Relaxed structures from a DFT study of N at the asymmetric 52.2° grain boundary (3 -4 0)/(2 -11 10) (Σ75) in bcc W

They can include metastable forms and reference structures, such as a clean host or a free molecule. Learned potentials proposed many of the starting structures, and made any amorphous part.

A form of the boundary (8 N and 292 W atoms), relaxed in r2SCAN:
300
Lattice="9.507 0 -0.0014 -3.169 15.8449 -0.0089 2.423 3.2515 31.5582" pbc="T T T"
W 0.801 6.822 0.15
W 3.97 6.823 0.152
W 7.138 6.822 0.15
W -0.774 4.611 0.45
W 2.394 4.61 0.452
W 5.565 4.612 0.453
W 0.806 2.378 0.751
W 3.976 2.377 0.754
W 7.147 2.379 0.753
W 2.371 0.158 1.107
W 5.539 0.16 1.108
W 8.709 0.157 1.107
W -2.407 13.784 1.448
W 0.764 13.788 1.447
W 3.931 13.788 1.443
W -0.823 11.561 1.763
W 2.344 11.556 1.759
W 5.519 11.556 1.766
W 0.787 9.334 2.081
W 3.967 9.331 2.093
W 7.122 9.33 2.093
W -0.767 7.139 2.401
W 2.407 7.133 2.4
W 5.571 7.135 2.41
W 0.834 4.941 2.666
W 3.997 4.94 2.662
W 7.17 4.944 2.668
W 2.393 2.686 2.937
W 5.569 2.695 2.925
W 8.742 2.687 2.936
W 0.753 0.461 3.33
W 3.924 0.465 3.336
W 7.099 0.463 3.335
W -0.852 14.128 3.657
W 2.312 14.134 3.664
W 5.471 14.128 3.655
W 3.892 11.89 3.941
W 0.735 11.902 3.954
W 7.067 11.876 3.955
W 2.408 9.63 4.291
W 5.567 9.629 4.348
W -0.821 9.656 4.287
W 0.862 7.426 4.677
W 4.017 7.428 4.717
W 7.18 7.445 4.716
W 2.47 5.23 4.903
W 5.631 5.237 4.89
W 8.809 5.222 4.871
W 4.038 3.007 5.029
W 7.195 2.998 5.034
W 0.867 2.995 5.058
W 2.235 0.756 5.632
W 5.423 0.803 5.608
W 8.617 0.757 5.631
W 6.938 14.421 5.92
W 5.361 12.215 6.048
W 0.636 14.521 5.986
W 3.768 14.488 5.956
W -0.935 12.322 6.098
W 2.224 12.261 6.094
W 0.733 9.944 6.342
W 4.012 10.01 6.479
W 7.146 9.939 6.735
W -0.595 7.584 6.932
W 2.619 3.013 7.124
W 5.794 3.09 7.144
W 7.336 5.386 7.123
W 5.751 7.597 7.086
W 2.553 7.685 7.115
W 8.952 3.184 7.182
W 4.16 5.331 7.153
W 1.014 5.439 7.183
N 8.614 1.246 7.691
N -0.615 9.394 7.834
N 3.692 8.968 8.33
W 2.265 10.6 8.346
W 6.441 12.232 8.343
W -0.469 11.34 8.392
W 3.78 12.81 8.37
W 1.119 13.515 8.411
W -1.501 14.379 8.406
W 5.283 15.158 8.419
W 2.581 15.796 8.496
N 6.521 8.842 8.589
W -0.003 16.583 8.666
W 0.624 1.453 9.049
W 7.255 2.098 9.121
W 4.518 2.974 9.326
W 1.884 3.778 9.406
W 8.733 4.452 9.473
W 6.062 5.202 9.475
W 3.428 5.932 9.626
W 0.801 6.658 9.626
W 7.704 7.367 9.658
W 5.037 8.118 9.852
W 2.484 8.764 10.127
W 6.774 10.259 10.143
W -0.053 9.521 10.166
W 4.227 11.109 10.4
W 1.551 11.832 10.55
W -1.088 12.575 10.617
W 5.787 13.326 10.657
W 3.138 14.062 10.715
W 0.491 14.793 10.801
W 7.356 15.507 10.934
W 4.685 16.225 11.039
W 2.02 16.966 11.165
W 2.555 1.872 11.325
W 9.379 2.609 11.41
W 6.712 3.354 11.528
W 4.063 4.116 11.658
W 1.4 4.849 11.756
W 8.267 5.586 11.813
W 5.651 6.326 11.918
W 3.01 7.039 12.065
W 0.366 7.77 12.133
W 7.244 8.521 12.201
W 4.639 9.27 12.333
W 2.005 10.002 12.491
W -0.633 10.731 12.547
W 6.274 11.489 12.669
W 3.64 12.24 12.766
W 0.992 12.989 12.884
W 7.859 13.723 12.977
W 5.21 14.455 13.068
W 2.563 15.194 13.165
W -0.081 15.928 13.281
W 6.768 16.667 13.39
W 7.287 1.56 13.5
W 4.641 2.298 13.623
W 1.981 3.038 13.737
W 8.835 3.781 13.836
W 6.195 4.522 13.938
W 3.552 5.258 14.058
W 0.906 6.001 14.163
W 7.776 6.738 14.243
W 5.148 7.481 14.355
W 2.514 8.216 14.473
W -0.124 8.956 14.569
W 6.758 9.694 14.656
W 4.126 10.436 14.777
W 1.487 11.182 14.885
W 8.367 11.918 14.987
W 5.725 12.657 15.078
W 3.087 13.4 15.196
W 0.449 14.139 15.298
W 7.308 14.878 15.4
W 4.661 15.615 15.502
W 2.014 16.352 15.616
W -0.633 17.092 15.726
W 9.39 1.986 15.835
W 6.742 2.726 15.945
W 4.095 3.463 16.058
W 1.448 4.2 16.161
W 8.307 4.939 16.263
W 5.67 5.678 16.365
W 3.031 6.421 16.482
W 0.39 7.16 16.574
W 7.269 7.896 16.675
W 4.63 8.642 16.784
W 1.998 9.384 16.904
W 8.881 10.122 16.992
W 6.242 10.862 17.087
W 3.608 11.597 17.205
W 0.98 12.34 17.317
W 7.851 13.077 17.397
W 5.205 13.82 17.502
W 2.561 14.555 17.622
W -0.078 15.297 17.724
W 6.776 16.04 17.824
W 4.116 16.78 17.937
W 1.47 17.518 18.06
W 1.988 2.411 18.17
W 8.838 3.15 18.28
W 6.193 3.884 18.396
W 3.546 4.623 18.493
W 0.898 5.355 18.584
W 7.764 6.089 18.677
W 5.116 6.838 18.794
W 2.482 7.588 18.891
W 9.39 8.347 19.013
W 6.752 9.075 19.069
W 4.118 9.808 19.227
W 1.512 10.557 19.359
W 8.39 11.308 19.427
W 5.746 12.039 19.495
W 3.106 12.752 19.642
W 0.49 13.492 19.748
W 7.357 14.229 19.804
W 4.693 14.962 19.903
W 2.044 15.724 20.033
W -0.623 16.469 20.15
W 6.201 17.205 20.235
W 6.737 2.112 20.396
W 4.071 2.853 20.521
W 1.401 3.571 20.627
W 8.265 4.285 20.76
W 5.618 5.016 20.845
W 2.97 5.752 20.903
W 9.845 6.503 20.943
W 7.206 7.246 21.01
W 4.53 7.969 21.16
W 1.983 8.819 21.418
W 8.81 9.556 21.395
W 6.272 10.314 21.433
W 3.719 10.959 21.709
W 1.052 11.711 21.902
W 7.956 12.42 21.934
W 5.328 13.146 21.935
W 2.694 13.876 22.085
W 0.024 14.626 22.087
W 6.873 15.3 22.155
W 4.239 16.103 22.234
W 1.502 16.979 22.44
W 8.132 17.625 22.512
W 8.759 2.495 22.894
N 2.235 10.236 22.972
W 6.175 3.281 23.064
W 3.473 3.92 23.142
W 7.637 5.563 23.149
W 10.257 4.699 23.154
W 4.977 6.268 23.19
W 2.316 6.846 23.218
W 9.225 7.738 23.168
W 6.491 8.478 23.214
N 5.064 10.11 23.23
N 9.372 9.684 23.726
N 0.143 17.832 23.87
W 6.203 11.393 24.445
W 7.742 13.639 24.377
W 1.421 13.692 24.438
W 4.596 13.747 24.407
W -0.195 15.894 24.378
W 2.963 15.988 24.417
W 6.138 16.065 24.437
W 3.006 11.481 24.474
W 9.352 11.494 24.628
W 1.611 9.139 24.826
W 4.745 9.068 25.082
W 8.023 9.134 25.218
W 6.533 6.817 25.466
W 9.692 6.756 25.463
W 3.396 6.863 25.513
W 4.989 4.59 25.604
W 8.12 4.557 25.574
W 1.818 4.656 25.641
W 0.139 18.321 25.929
W 6.521 18.322 25.928
W 3.334 18.275 25.953
W 1.562 16.08 26.526
W 4.718 16.071 26.531
W 7.89 16.083 26.503
W 3.126 13.841 26.67
W 6.286 13.848 26.658
W -0.052 13.856 26.689
W 1.577 11.632 26.845
W 4.74 11.65 26.843
W 7.895 11.651 26.883
W 3.19 9.449 27.212
W 6.348 9.448 27.269
W 9.577 9.422 27.273
W 1.689 7.201 27.605
W 4.864 7.188 27.619
W 8.021 7.175 27.607
W 6.444 4.944 27.897
W 9.609 4.95 27.904
W 3.285 4.95 27.905
W 1.657 18.615 28.226
W 4.832 18.613 28.225
W 8.003 18.617 28.23
W 0.014 16.391 28.624
W 3.188 16.383 28.635
W 6.363 16.391 28.623
W 1.587 14.133 28.893
W 4.759 14.138 28.899
W 7.923 14.137 28.895
W 3.185 11.942 29.151
W 6.349 11.945 29.161
W 9.523 11.939 29.16
W 1.634 9.748 29.467
W 4.789 9.746 29.467
W 7.969 9.744 29.479
W 3.238 7.522 29.794
W 6.413 7.522 29.802
W 9.579 7.517 29.797
W 4.826 5.29 30.117
W 7.992 5.29 30.113
W 11.163 5.294 30.113
W 0.047 18.921 30.454
W 3.217 18.918 30.452
W 6.385 18.92 30.453
W 1.61 16.699 30.808
W 4.781 16.701 30.806
W 7.95 16.7 30.809
W 3.192 14.466 31.107
W 6.363 14.468 31.108
W 9.53 14.467 31.11
W 1.618 12.256 31.41
W 4.787 12.254 31.408
W 7.955 12.255 31.411

A form of the boundary (8 N and 292 W atoms), relaxed in r2SCAN:
300
Lattice="9.507 0 0.0039 -3.169 15.8449 -0.002 1.975 2.4307 31.6052" pbc="T T T"
W 0.806 6.82 0.155
W 3.969 6.824 0.151
W 7.14 6.821 0.153
W -0.765 4.605 0.458
W 2.402 4.609 0.457
W 5.57 4.61 0.455
W 0.814 2.377 0.76
W 3.984 2.379 0.762
W 7.151 2.375 0.759
W 2.377 0.161 1.111
W 5.536 0.156 1.113
W 8.705 0.159 1.107
W -2.406 13.787 1.437
W 0.767 13.788 1.447
W 3.921 13.784 1.444
W -0.823 11.56 1.757
W 2.346 11.556 1.767
W 5.512 11.562 1.759
W 0.795 9.329 2.078
W 3.959 9.336 2.089
W 7.115 9.334 2.068
W -0.76 7.129 2.394
W 2.409 7.13 2.407
W 5.571 7.141 2.403
W 0.843 4.932 2.67
W 4.006 4.945 2.669
W 7.181 4.938 2.665
W 2.409 2.704 2.943
W 5.584 2.694 2.937
W 8.755 2.687 2.947
W 0.767 0.465 3.32
W 7.09 0.461 3.34
W 3.938 0.467 3.358
W 5.463 14.115 3.627
W -0.843 14.119 3.652
W 2.303 14.115 3.684
W 7.059 11.887 3.94
W 0.733 11.894 3.952
W 3.895 11.871 3.975
W -0.813 9.636 4.247
W 2.407 9.617 4.3
W 5.537 9.648 4.324
W 0.863 7.405 4.697
W 4.022 7.448 4.708
W 7.212 7.428 4.654
W 2.483 5.249 4.916
W 8.835 5.235 4.919
W 5.663 5.259 4.878
W 4.071 3.031 5.049
W 7.226 3.019 5.048
W 0.886 3.006 5.085
W 8.592 0.731 5.584
W 2.318 0.865 5.564
W 5.48 0.782 5.682
W 7.012 14.437 5.813
W 3.761 14.418 5.929
W 0.622 14.448 6.046
W -0.959 12.208 6.137
W 2.224 12.174 6.118
W 5.399 12.299 6.098
W 0.7 9.922 6.293
W 7.102 9.923 6.44
W 4.068 9.961 6.687
W 5.77 7.648 6.952
W -0.612 7.692 7.087
N -1.126 15.366 7.069
W 8.92 3.032 7.217
W 2.715 3.128 7.168
W 5.816 3.293 7.153
W 1.03 5.36 7.223
W 4.229 5.448 7.16
W 7.42 5.479 7.161
W 2.548 7.616 7.187
N 8.466 1.025 7.652
N 5.631 1.39 7.752
N 5.657 9.432 8.088
W 2.012 10.19 8.365
W -0.705 10.86 8.402
W 6.089 11.514 8.42
W 3.523 12.487 8.399
W 5.079 14.764 8.377
W 0.848 13.076 8.473
W -1.815 13.845 8.451
W 2.3 15.392 8.587
W -0.331 16.159 8.753
W 9.84 1.125 9.142
W 7.14 1.749 9.128
W 4.351 2.475 9.259
W 1.655 3.35 9.454
W 8.535 4.125 9.49
W 5.875 4.781 9.525
W 3.227 5.527 9.586
W 4.901 7.77 9.64
W 0.61 6.313 9.662
W 7.502 7 9.696
W 2.315 8.383 10.131
W -0.303 9.109 10.215
W 6.562 9.849 10.302
W 3.933 10.676 10.449
W 1.309 11.42 10.588
W -1.34 12.136 10.625
W 5.542 12.908 10.659
W 2.904 13.656 10.761
W 0.242 14.369 10.828
W 7.115 15.089 10.948
W 4.452 15.826 11.061
W 1.809 16.559 11.178
W 2.355 1.472 11.355
W 9.163 2.22 11.449
W 6.503 2.962 11.53
W 3.856 3.703 11.655
W 1.2 4.458 11.785
W 8.064 5.202 11.839
W 5.428 5.939 11.896
W 2.817 6.646 12.049
W 0.17 7.381 12.177
W 7.037 8.105 12.236
W 4.42 8.854 12.351
W 1.788 9.599 12.523
W -0.852 10.34 12.603
W 6.04 11.076 12.694
W 3.413 11.835 12.802
W 0.761 12.58 12.911
W 7.626 13.318 12.997
W 4.989 14.049 13.092
W 2.338 14.785 13.195
W -0.305 15.525 13.303
W 6.549 16.264 13.413
W 7.071 1.156 13.518
W 4.431 1.898 13.642
W 1.769 2.638 13.756
W 8.623 3.383 13.865
W 5.987 4.121 13.946
W 3.353 4.858 14.061
W 0.706 5.602 14.178
W 7.563 6.337 14.269
W 4.938 7.071 14.364
W 2.307 7.811 14.494
W -0.338 8.549 14.595
W 6.534 9.291 14.69
W 3.909 10.035 14.799
W 1.273 10.781 14.91
W 8.14 11.517 15.011
W 5.5 12.259 15.113
W 2.865 12.998 15.225
W 0.223 13.737 15.328
W 7.086 14.473 15.426
W 4.439 15.212 15.531
W 1.798 15.951 15.634
W -0.85 16.691 15.748
W 9.176 1.583 15.856
W 6.528 2.323 15.97
W 3.887 3.062 16.073
W 1.24 3.801 16.178
W 8.103 4.538 16.277
W 5.46 5.276 16.38
W 2.826 6.015 16.491
W 0.186 6.757 16.593
W 7.052 7.494 16.694
W 4.417 8.239 16.805
W 1.791 8.983 16.914
W 8.664 9.725 17.009
W 6.019 10.463 17.11
W 3.388 11.203 17.24
W 0.762 11.937 17.336
W 7.62 12.672 17.426
W 4.973 13.416 17.544
W 2.339 14.153 17.659
W -0.297 14.891 17.74
W 6.557 15.636 17.849
W 3.894 16.376 17.963
W 1.255 17.118 18.087
W 1.777 2.01 18.191
W 8.631 2.749 18.302
W 5.988 3.489 18.41
W 3.337 4.225 18.513
W 0.699 4.956 18.608
W 7.565 5.694 18.694
W 4.913 6.439 18.802
W 2.286 7.198 18.911
W 9.178 7.934 19.002
W 6.538 8.675 19.082
W 3.906 9.42 19.254
W 1.289 10.169 19.368
W 8.156 10.893 19.428
W 5.509 11.628 19.555
W 2.898 12.336 19.709
W 0.262 13.072 19.766
W 7.126 13.816 19.82
W 4.469 14.571 19.95
W 1.823 15.312 20.074
W -0.837 16.054 20.155
W 5.971 16.802 20.25
W 6.517 1.715 20.426
W 3.874 2.448 20.544
W 1.211 3.185 20.656
W 8.084 3.905 20.776
W 5.422 4.618 20.843
W 2.784 5.366 20.946
W 9.666 6.138 20.979
W 7.017 6.854 21.017
W 4.393 7.598 21.156
W 1.763 8.426 21.303
W 8.629 9.165 21.389
W 6.011 9.891 21.474
W 0.824 11.274 21.909
W 7.716 11.961 21.943
W 3.425 10.504 21.965
W 5.099 12.747 22.018
W 2.451 13.493 22.08
W -0.21 14.149 22.115
W 6.671 14.924 22.15
W 3.975 15.799 22.345
W 1.186 16.525 22.477
W -1.515 17.149 22.462
W 8.656 2.115 22.852
W 6.026 2.883 23.017
W 7.478 5.198 23.131
W 3.247 3.51 23.228
W 10.141 4.429 23.154
W 4.803 5.787 23.206
W 2.237 6.76 23.184
W 9.031 7.414 23.202
W 6.313 8.084 23.24
N 2.669 8.842 23.517
N 2.695 16.884 23.853
N -0.141 17.249 23.952
W 5.778 10.658 24.417
W 0.906 12.795 24.444
W 4.097 12.826 24.444
W 7.296 12.915 24.381
W 5.61 15.146 24.436
W -0.594 15.242 24.387
N 9.452 2.908 24.535
W 8.938 10.582 24.518
W 2.51 14.982 24.452
W 2.556 10.626 24.652
W 4.258 8.313 24.917
W 1.224 8.351 25.165
W 7.626 8.352 25.312
W 2.927 5.975 25.507
W 6.101 6.1 25.486
W 9.285 6.066 25.467
W 7.704 3.826 25.559
W 4.565 3.856 25.675
W 1.314 3.837 25.792
W 2.846 17.492 25.923
W 6.008 17.409 26.041
W -0.266 17.543 26.021
W 7.44 15.268 26.52
W 4.255 15.243 26.555
W 1.1 15.255 26.556
W -0.509 13.039 26.686
W 2.663 13.015 26.726
W 5.843 13.025 26.688
W 4.304 10.826 26.897
W 7.463 10.869 26.907
W 1.114 10.846 26.95
W 2.788 8.626 27.28
W 5.919 8.657 27.304
W 9.139 8.639 27.357
W 4.431 6.403 27.63
W 1.266 6.387 27.664
W 7.593 6.38 27.652
W 6.023 4.16 27.92
W 2.862 4.159 27.978
W 9.169 4.155 27.952
W 4.388 17.807 28.247
W 1.235 17.813 28.264
W 7.559 17.809 28.285
W -0.43 15.587 28.658
W 2.742 15.58 28.667
W 5.917 15.57 28.662
W 1.145 13.336 28.94
W 4.32 13.329 28.935
W 7.483 13.342 28.934
W 2.755 11.133 29.201
W 5.917 11.144 29.197
W 9.086 11.145 29.21
W 1.21 8.94 29.537
W 4.367 8.938 29.516
W 7.531 8.945 29.526
W 2.814 6.712 29.845
W 5.98 6.718 29.837
W 9.149 6.714 29.848
W 4.405 4.49 30.16
W 7.558 4.486 30.158
W 10.732 4.487 30.168
W -0.379 18.115 30.498
W 2.79 18.118 30.492
W 5.948 18.113 30.493
W 1.175 15.899 30.845
W 4.342 15.895 30.843
W 7.512 15.897 30.845
W 2.756 13.665 31.15
W 5.924 13.665 31.147
W 9.091 13.669 31.147
W 7.52 11.454 31.45
W 1.186 11.454 31.452
W 4.357 11.451 31.454

The guest in the perfect crystal (1 N and 144 W atoms), relaxed in r2SCAN:
145
Lattice="14.4354 0 0 -3.3045 14.0521 0 -6.0872 -6.6128 11.296" pbc="T T T"
W 2.778 3.515 0.006
W 5.563 7.034 0.009
W 8.352 10.552 0.006
W -0.352 3.146 0.295
W 2.431 6.652 0.319
W 5.218 10.171 0.32
W 7.995 13.683 0.295
W 10.961 2.759 0.631
W -0.697 6.274 0.63
W 2.083 9.791 0.632
W 4.87 13.302 0.631
W 7.824 2.382 0.947
W 10.61 5.899 0.946
W -1.047 9.42 0.946
W 1.728 12.924 0.946
W 4.684 1.998 1.262
W 7.479 5.517 1.263
W 10.265 9.044 1.262
W -1.414 12.562 1.264
N 0.173 -0.131 1.572
W 1.544 1.6 1.572
W 4.344 5.135 1.572
W 7.133 8.656 1.572
W 9.933 12.191 1.571
W -1.544 1.229 1.879
W 1.212 4.747 1.882
W 3.998 8.274 1.88
W 6.793 11.793 1.882
W 9.749 0.867 2.198
W -1.911 4.371 2.198
W 0.867 7.892 2.197
W 3.653 11.409 2.197
W 6.607 0.489 2.513
W 9.395 4 2.512
W -2.261 7.517 2.513
W 0.516 11.032 2.513
W 3.483 0.108 2.848
W 6.26 3.62 2.824
W 9.047 7.139 2.824
W -2.606 10.645 2.848
W 3.126 3.239 3.137
W 5.914 6.757 3.134
W 8.7 10.276 3.138
W 2.78 6.374 3.447
W 5.568 9.895 3.447
W 11.654 -0.648 3.477
W 0.384 -0.297 3.473
W 0.001 2.864 3.477
W 8.528 -1.024 3.764
W -3.127 2.484 3.764
W -0.349 5.993 3.763
W 2.434 9.513 3.763
W 5.398 -1.405 4.084
W 8.178 2.106 4.079
W -3.477 5.618 4.079
W -0.694 9.128 4.084
W 2.29 -1.807 4.44
W 5.049 1.729 4.4
W 7.831 5.238 4.388
W -3.825 8.75 4.4
W 4.697 4.862 4.7
W 7.479 8.375 4.7
W -0.882 -2.19 4.756
W 1.936 1.368 4.757
W 10.435 -2.54 5.022
W 1.563 4.484 5.022
W 4.345 8 4.994
W -1.237 0.986 5.074
W 7.306 -2.917 5.328
W 10.084 0.596 5.341
W -1.57 4.107 5.341
W 1.214 7.616 5.328
W 6.959 0.215 5.65
W -4.696 3.727 5.648
W -1.914 7.236 5.65
W 4.182 -3.306 5.655
W 3.838 -0.165 5.986
W 6.613 3.344 5.956
W -5.04 6.858 5.957
W -2.258 10.362 5.986
W 3.485 2.974 6.283
W 6.265 6.479 6.256
W -5.395 9.986 6.283
W 0.704 -0.551 6.372
W -2.441 -0.923 6.615
W 0.347 2.596 6.615
W 3.125 6.1 6.573
W 5.915 9.622 6.573
W 8.871 -1.296 6.901
W -2.793 2.219 6.919
W -0.006 5.722 6.901
W 2.777 9.241 6.888
W 5.742 -1.676 7.22
W 8.522 1.834 7.22
W -3.132 5.344 7.22
W -0.352 8.854 7.22
W 5.396 1.456 7.539
W -6.253 4.959 7.521
W -3.48 8.474 7.538
W 2.613 -2.063 7.552
W 5.044 4.582 7.825
W -6.604 8.102 7.824
W -0.525 -2.444 7.866
W 2.266 1.078 7.867
W 4.686 7.729 8.068
W -3.65 -2.808 8.157
W -0.874 0.699 8.183
W 1.905 4.204 8.157
W 7.649 -3.184 8.454
W -4.005 0.32 8.483
W -1.223 3.834 8.484
W 1.553 7.343 8.454
W 4.513 -3.568 8.785
W 7.304 -0.058 8.79
W -4.349 3.451 8.791
W -1.569 6.963 8.79
W 1.389 -3.957 9.111
W 4.176 -0.438 9.112
W 6.96 3.071 9.098
W -4.694 6.583 9.098
W -1.74 -4.334 9.418
W 1.045 -0.821 9.446
W 3.828 2.694 9.418
W 6.627 6.192 9.366
W -4.859 -4.684 9.683
W -2.089 -1.197 9.739
W 0.694 2.316 9.739
W 3.454 5.81 9.683
W 6.405 -5.067 10
W -5.22 -1.572 10.04
W 0.341 5.449 10.039
W -2.441 1.94 10.051
W 3.297 -5.469 10.356
W 6.084 -1.95 10.356
W -5.568 1.56 10.361
W -2.787 5.072 10.361
W 0.167 -5.85 10.676
W 2.956 -2.335 10.677
W 5.74 1.185 10.676
W -5.919 4.695 10.676
W -2.959 -6.226 10.963
W -0.178 -2.717 10.992
W 2.61 0.804 10.993
W 5.39 4.314 10.962
W 5.007 7.475 10.966

The guest in the perfect crystal (1 N and 143 W atoms), relaxed in r2SCAN:
144
Lattice="14.4354 0 0 -3.3045 14.0521 0 -6.0872 -6.6128 11.296" pbc="T T T"
W 2.773 3.5 0.002
W 5.556 7.025 0.005
W 8.338 10.542 0.004
W -0.388 3.133 0.319
W 2.423 6.643 0.316
W 5.21 10.157 0.319
W 8.024 13.677 0.314
W 10.951 2.754 0.63
W -0.707 6.27 0.629
W 2.076 9.782 0.63
W 4.878 13.295 0.632
W 7.827 2.381 0.946
W 10.6 5.893 0.944
W -1.056 9.421 0.944
W 1.759 12.904 0.954
W -1.471 12.612 1.195
W 4.71 2.012 1.271
W 7.472 5.514 1.262
W 10.25 9.02 1.258
W 1.502 1.546 1.494
W 4.338 5.13 1.572
W 7.123 8.647 1.573
W 9.902 12.164 1.567
W 12.86 1.234 1.88
W 1.21 4.737 1.882
W 3.99 8.264 1.885
W 6.772 11.777 1.89
W 9.73 0.86 2.202
W -1.922 4.381 2.199
W 0.859 7.888 2.196
W 3.649 11.395 2.206
W 6.61 0.484 2.518
W 9.389 3.997 2.515
W -2.27 7.513 2.511
W 0.502 11.034 2.502
W 3.465 0.105 2.814
W 6.259 3.623 2.834
W 9.033 7.134 2.831
W -2.623 10.656 2.817
W 0.307 -0.278 3.145
W 3.114 3.225 3.128
W 5.904 6.75 3.147
W 8.691 10.272 3.137
W -0.01 2.85 3.442
W 11.642 -0.654 3.455
W 2.772 6.367 3.451
W 5.561 9.884 3.462
W 8.516 -1.034 3.774
W 11.304 2.475 3.762
W -0.357 5.993 3.765
W 2.426 9.507 3.763
W 5.381 -1.41 4.082
W 8.174 2.105 4.088
W -3.488 5.613 4.083
W -0.708 9.134 4.074
W 2.25 -1.787 4.377
W 5.036 1.723 4.396
W 7.817 5.238 4.402
W -3.834 8.752 4.393
W -0.881 -2.171 4.716
W 1.904 1.344 4.69
W 4.685 4.854 4.709
W 7.47 8.369 4.718
W 10.427 -2.549 5.029
W -1.227 0.964 5.031
W 1.553 4.47 5.018
W 4.339 7.99 5.027
W 7.296 -2.927 5.34
W 10.081 0.583 5.34
W -1.573 4.096 5.332
W 1.209 7.611 5.33
W 4.163 -3.303 5.646
W -1.918 7.233 5.645
W 6.949 0.209 5.654
W 9.73 3.721 5.656
W 3.817 -0.169 5.957
W 6.595 3.346 5.972
W -5.052 6.855 5.967
W -2.268 10.37 5.958
W 0.688 -0.549 6.273
W 3.468 2.965 6.275
W 6.254 6.475 6.296
W -5.404 9.987 6.279
W -2.446 -0.932 6.598
W 0.338 2.583 6.589
W 3.12 6.095 6.582
W 5.905 9.607 6.61
W 8.859 -1.314 6.914
W -2.795 2.205 6.906
W -0.002 5.717 6.903
W 2.772 9.231 6.897
W 5.733 -1.688 7.22
W 8.51 1.83 7.225
W -3.132 5.336 7.214
W -0.35 8.852 7.216
W 2.604 -2.062 7.525
W 5.381 1.449 7.532
W 8.157 4.971 7.549
W -3.476 8.475 7.526
W -0.526 -2.439 7.843
W 2.25 1.072 7.84
W 5.032 4.591 7.857
W -6.618 8.094 7.862
W -3.668 -2.839 8.174
W -0.879 0.688 8.162
W 1.912 4.209 8.165
W 4.656 7.712 8.161
W 7.644 -3.213 8.483
W -4.011 0.306 8.478
W -1.219 3.822 8.471
W 1.56 7.336 8.475
W 4.524 -3.587 8.791
W 7.294 -0.064 8.79
W -4.356 3.444 8.792
W -1.564 6.957 8.784
W 1.396 -3.955 9.098
W 4.165 -0.448 9.098
W 6.946 3.084 9.106
W -4.682 6.569 9.086
W -1.726 -4.322 9.402
W 1.036 -0.823 9.414
W 3.815 2.682 9.413
W -7.89 6.261 9.502
W -2.098 -1.207 9.732
W 0.689 2.309 9.73
W 3.468 5.826 9.736
W -4.915 -4.805 9.802
W 6.431 -5.104 10.048
W -5.226 -1.6 10.044
W -2.445 1.927 10.044
W 0.337 5.442 10.045
W 3.306 -5.475 10.356
W 6.076 -1.955 10.357
W -5.576 1.551 10.359
W -2.782 5.059 10.357
W 0.215 -5.849 10.666
W 2.955 -2.341 10.671
W 5.729 1.18 10.671
W -5.927 4.697 10.673
W -2.741 -6.207 10.964
W -0.172 -2.714 10.985
W 2.599 0.793 10.983
W 5.349 4.303 10.988
N -4.752 -6.449 11.163
